Relaxed structures: Fm-3m KI(110) on F-43m ZnSe(110)

2 cells of KI(110) on 3 of ZnSe(110), with [001] along [1-1-2]; the film is strained by −1.4% and −1.4% in the plane and +1.2% along its normal. The learned potential PET-MAD placed the film on the substrate, for up to three pairs of terminations. DFT then relaxed up to 6 Å on each side of the interface, with the rest of the substrate held and the rest of the film rigid, and the same atoms of each slab alone.

The interface (16 I, 16 K, 30 Se and 30 Zn atoms), relaxed in r2SCAN+rVV10:
92
Lattice="3.9914 5.6447 0 -7.9828 5.6447 0 0 0 51.84" pbc="T T F"
Se -3.995 4.356 6.67
Se -0.003 4.356 6.67
Se -3.995 10.001 6.67
Zn -2 3.236 7.302
Zn 1.991 3.236 7.302
Zn -2 8.88 7.302
Zn -3.991 5.633 8.739
Zn 0.001 5.633 8.739
Zn -3.991 11.277 8.739
Se -5.988 7.052 8.84
Se -1.996 7.052 8.84
Se 1.995 7.052 8.84
Zn -1.994 2.833 10.838
Zn 1.997 2.833 10.838
Se -3.991 4.252 10.795
Se 0 4.252 10.795
Zn -1.994 8.478 10.838
Se -3.991 9.897 10.795
Zn 0 0 12.808
Se -1.996 1.411 12.808
Zn -3.991 5.645 12.808
Zn 0 5.645 12.808
Se -5.987 7.056 12.808
Se -1.996 7.056 12.808
Zn -1.996 2.822 14.804
Zn 1.996 2.822 14.804
Se -3.991 4.234 14.804
Se 0 4.234 14.804
Zn -1.996 8.467 14.804
Se -3.991 9.878 14.804
Zn 0 0 16.799
Se -1.996 1.411 16.799
Zn -3.991 5.645 16.799
Zn 0 5.645 16.799
Se -5.987 7.056 16.799
Se -1.996 7.056 16.799
Zn -1.996 2.822 18.795
Zn 1.996 2.822 18.795
Se -3.991 4.234 18.795
Se 0 4.234 18.795
Zn -1.996 8.467 18.795
Se -3.991 9.878 18.795
Se -1.986 1.421 20.789
Zn -7.981 5.643 20.795
Zn -3.997 5.648 20.765
Zn 0.002 5.654 20.786
Se -5.992 7.067 20.793
Se -2.002 7.063 20.797
Se -3.988 4.163 22.727
Zn -1.931 2.794 22.816
Zn 1.974 2.836 22.803
Se 0.007 4.283 22.819
Zn -2.042 8.436 22.843
Se -4.008 9.877 22.792
Zn -3.991 6.028 24.189
Zn -0.004 6.042 24.502
Zn 0 0.065 24.721
Se -6.007 7.12 24.801
Se -1.933 1.529 24.862
Se -2.054 7.176 24.918
I -3.787 10.076 27.213
K -2.021 3.193 27.664
I -0.038 5.963 27.886
K -5.478 7.028 27.862
I -3.818 5.051 30.126
K -1.806 7.894 30.079
I 0.226 2.269 30.239
K 2.256 5.098 30.177
K -1.781 3.667 32.66
K -5.773 6.489 32.66
I 0.214 6.489 32.66
I -3.777 9.312 32.66
I 0.215 2.256 35.168
I -3.777 5.078 35.168
K 2.21 5.078 35.168
K -1.781 7.9 35.168
K -1.781 3.667 37.676
K -5.773 6.489 37.676
I 0.214 6.489 37.676
I -3.777 9.312 37.676
I 0.215 2.256 40.185
I -3.777 5.078 40.185
K 2.21 5.078 40.185
K -1.781 7.9 40.185
K -1.774 3.672 42.727
K -5.766 6.495 42.727
I 0.217 6.499 42.683
I -3.774 9.321 42.683
K 2.205 5.081 45.075
K -1.786 7.904 45.075
I 0.217 2.257 45.189
I -3.774 5.08 45.189

The strained slab of Fm-3m KI(110) alone (16 I and 16 K atoms), relaxed in r2SCAN+rVV10:
32
Lattice="3.9914 5.6447 0 -7.9828 5.6447 0 0 0 30.72" pbc="T T F"
I 0.201 6.475 6.59
I -3.759 9.328 6.591
K -1.803 3.653 6.71
K -5.768 6.511 6.701
K 2.217 5.087 9.044
I 0.216 2.266 9.105
I -3.78 5.091 9.107
K -1.772 7.908 9.052
K -1.779 3.673 11.601
K -5.771 6.495 11.601
I 0.216 6.495 11.601
I -3.775 9.318 11.601
I 0.217 2.262 14.109
I -3.775 5.084 14.109
K 2.212 5.084 14.109
K -1.779 7.907 14.109
K -1.779 3.673 16.617
K -5.771 6.495 16.617
I 0.216 6.495 16.617
I -3.775 9.318 16.617
I 0.217 2.262 19.126
I -3.775 5.084 19.126
K 2.212 5.084 19.126
K -1.779 7.907 19.126
I 0.219 6.505 21.624
I -3.772 9.327 21.624
K -1.772 3.679 21.668
K -5.764 6.501 21.668
K 2.207 5.087 24.016
K -1.784 7.91 24.016
I 0.219 2.263 24.13
I -3.772 5.085 24.13
